Relaxed structures from a DFT study of the 180° domain wall on (10-10) in wurtzite Al0.083Ga0.917N

They can include metastable forms and reference structures, such as a clean host or a free molecule. Learned potentials proposed many of the starting structures, and made any amorphous part.

The alloy with the wall at one place (Al9Ga99N108), relaxed in r2SCAN+rVV10:
216
Lattice="10.3201 0 0 0 9.5106 0 -0.0059 1.5852 24.8005" pbc="T T T"
N 2.812 8.629 0.913
N 2.833 2.292 0.959
Ga 4.814 2.295 0.977
N 8.004 2.293 0.978
Ga 9.981 2.299 0.99
N 2.841 5.462 0.96
Ga 4.815 5.46 0.976
N 8.052 5.462 0.989
Al 9.961 5.462 0.978
Ga 4.802 8.627 0.967
N 8.001 8.627 0.98
Ga 9.979 8.621 0.993
Ga 2.217 0.699 1.836
Ga 7.372 0.704 1.85
Ga 2.204 3.881 1.839
Ga 2.205 7.047 1.833
N 0.28 0.705 1.869
N 5.431 0.701 1.857
N 0.258 3.919 1.851
N 5.447 3.878 1.862
Ga 7.386 3.884 1.86
N 0.259 7.003 1.853
N 5.44 7.048 1.857
Ga 7.381 7.039 1.862
N 2.848 0.702 3.68
Ga 4.79 0.704 3.696
N 8.005 0.705 3.692
Ga 9.948 0.705 3.7
N 2.852 3.882 3.68
Ga 4.8 3.886 3.699
N 7.994 3.913 3.716
Ga 9.944 3.89 3.699
N 2.851 7.043 3.676
Ga 4.799 7.037 3.698
N 7.992 7.009 3.719
Ga 9.942 7.032 3.7
N 0.269 2.297 4.598
Ga 2.217 2.293 4.593
N 5.428 2.292 4.603
Ga 7.376 2.298 4.604
Ga 2.207 5.462 4.599
N 5.489 5.462 4.607
Al 7.391 5.46 4.616
N 0.267 8.625 4.6
Ga 2.216 8.627 4.596
N 5.428 8.629 4.606
Ga 7.376 8.625 4.608
N 0.258 5.461 4.652
N 2.845 2.295 6.431
Ga 4.794 2.295 6.438
N 8.013 2.29 6.436
Ga 9.957 2.3 6.435
N 2.86 5.461 6.426
Ga 4.804 5.46 6.429
N 8.048 5.458 6.396
Al 9.95 5.46 6.433
N 2.845 8.627 6.433
Ga 4.794 8.627 6.441
N 8.011 8.634 6.444
Ga 9.956 8.622 6.437
N 0.269 0.706 7.349
Ga 2.217 0.706 7.349
N 5.429 0.706 7.349
N 0.25 3.917 7.33
Ga 2.207 3.882 7.346
Ga 7.388 3.884 7.348
N 0.251 7.004 7.328
Ga 2.206 7.038 7.345
Ga 7.387 7.033 7.343
Ga 7.376 0.71 7.358
N 5.44 3.881 7.353
N 5.439 7.04 7.355
N 2.859 0.708 9.18
Ga 4.807 0.712 9.185
N 7.995 0.743 9.204
Ga 9.946 0.709 9.181
N 7.994 3.844 9.2
N 2.857 3.875 9.176
Ga 4.808 3.876 9.188
Ga 9.949 3.88 9.176
N 2.848 7.044 9.176
Ga 4.798 7.039 9.186
N 8.009 7.039 9.183
Ga 9.959 7.038 9.175
N 0.274 2.295 10.09
Ga 2.217 2.292 10.092
N 5.486 2.292 10.092
Al 7.381 2.293 10.091
N 0.278 5.457 10.101
Ga 2.227 5.458 10.104
N 5.415 5.461 10.141
Ga 7.368 5.452 10.102
N 0.267 8.63 10.09
Ga 2.216 8.632 10.092
N 5.433 8.629 10.093
Ga 7.378 8.637 10.094
N 2.86 2.291 11.923
Ga 4.81 2.298 11.917
N 7.996 2.295 11.879
Ga 9.95 2.295 11.923
N 2.904 5.459 11.931
Al 4.803 5.46 11.928
N 8.018 5.457 11.933
Ga 9.961 5.46 11.933
N 2.851 8.632 11.927
Ga 4.8 8.624 11.927
N 8.012 8.63 11.931
Ga 9.96 8.628 11.93
N 0.276 3.873 12.847
Ga 2.224 3.878 12.836
N 5.418 3.913 12.815
Ga 7.367 3.868 12.834
N 0.282 7.044 12.845
Ga 2.225 7.04 12.836
N 5.415 7.008 12.818
Ga 7.364 7.043 12.833
N 0.265 10.22 12.845
Ga 2.212 10.219 12.835
N 5.435 10.216 12.833
Ga 7.379 10.226 12.834
N 8.004 3.831 14.683
N 2.87 3.871 14.675
Ga 4.809 3.876 14.67
Ga 9.95 3.869 14.688
N 2.862 7.047 14.679
Ga 4.802 7.042 14.674
N 8.024 7.047 14.665
Ga 9.964 7.047 14.686
N 2.869 10.22 14.668
Ga 4.806 10.22 14.673
Ga 9.951 10.222 14.69
N 8.006 10.26 14.686
N 5.473 2.292 15.534
Ga 7.405 5.451 15.547
Ga 7.4 8.641 15.546
N 0.27 2.291 15.573
Ga 2.244 2.288 15.565
Al 7.381 2.29 15.557
N 0.259 5.456 15.566
Ga 2.241 5.456 15.56
N 5.429 5.46 15.557
N 0.266 8.635 15.569
Ga 2.247 8.638 15.566
N 5.424 8.63 15.551
N 7.485 2.288 17.441
Ga 0.343 2.286 17.511
N 2.326 2.253 17.51
Ga 5.495 2.285 17.482
Ga 0.331 5.458 17.507
N 2.309 5.456 17.503
Ga 5.496 5.46 17.496
N 7.476 5.459 17.488
Ga 0.342 8.637 17.509
Ga 5.483 8.636 17.494
N 7.463 8.635 17.488
N 2.326 8.673 17.515
Ga 2.934 3.86 18.378
N 4.875 3.87 18.375
Ga 8.094 3.865 18.362
N 10.036 3.871 18.397
N 4.87 7.046 18.38
Ga 8.095 7.049 18.364
N 10.034 7.05 18.389
Ga 2.932 7.055 18.369
Al 2.934 10.222 18.375
N 4.825 10.222 18.371
Ga 8.092 10.223 18.361
N 10.028 10.216 18.397
N 2.319 3.835 20.237
Ga 0.369 3.873 20.232
Ga 5.51 3.866 20.218
N 7.457 3.869 20.206
Ga 0.359 7.047 20.227
Ga 5.521 7.047 20.216
N 7.465 7.048 20.208
N 2.302 7.051 20.216
Ga 0.379 10.219 20.225
Ga 5.501 10.225 20.208
N 7.449 10.221 20.202
N 2.336 10.255 20.183
Al 2.932 2.28 21.116
N 4.827 2.291 21.119
Ga 8.101 2.287 21.117
N 10.045 2.287 21.136
Ga 2.94 5.454 21.112
N 4.885 5.46 21.121
Ga 8.099 5.458 21.113
N 10.043 5.461 21.135
Ga 2.938 8.649 21.114
N 4.883 8.632 21.118
Ga 8.1 8.638 21.113
N 10.05 8.636 21.138
N 2.328 2.246 22.92
N 7.438 2.287 22.95
N 2.29 5.461 22.946
Ga 0.377 2.284 22.974
Ga 5.498 2.286 22.955
Ga 0.354 5.467 22.98
Ga 5.519 5.462 22.965
N 7.46 5.464 22.954
Ga 0.367 8.631 22.983
Ga 5.512 8.635 22.962
N 7.452 8.631 22.954
N 2.31 8.674 22.964
Ga 2.911 3.862 23.816
N 4.888 3.876 23.84
Ga 8.074 3.871 23.837
N 10.057 3.869 23.849
N 4.891 7.047 23.838
Ga 8.086 7.049 23.845
Ga 2.913 7.056 23.821
Al 2.928 10.22 23.828
N 4.839 10.214 23.824
Ga 8.075 10.218 23.839
N 10.076 7.05 23.895
N 10.051 10.218 23.855
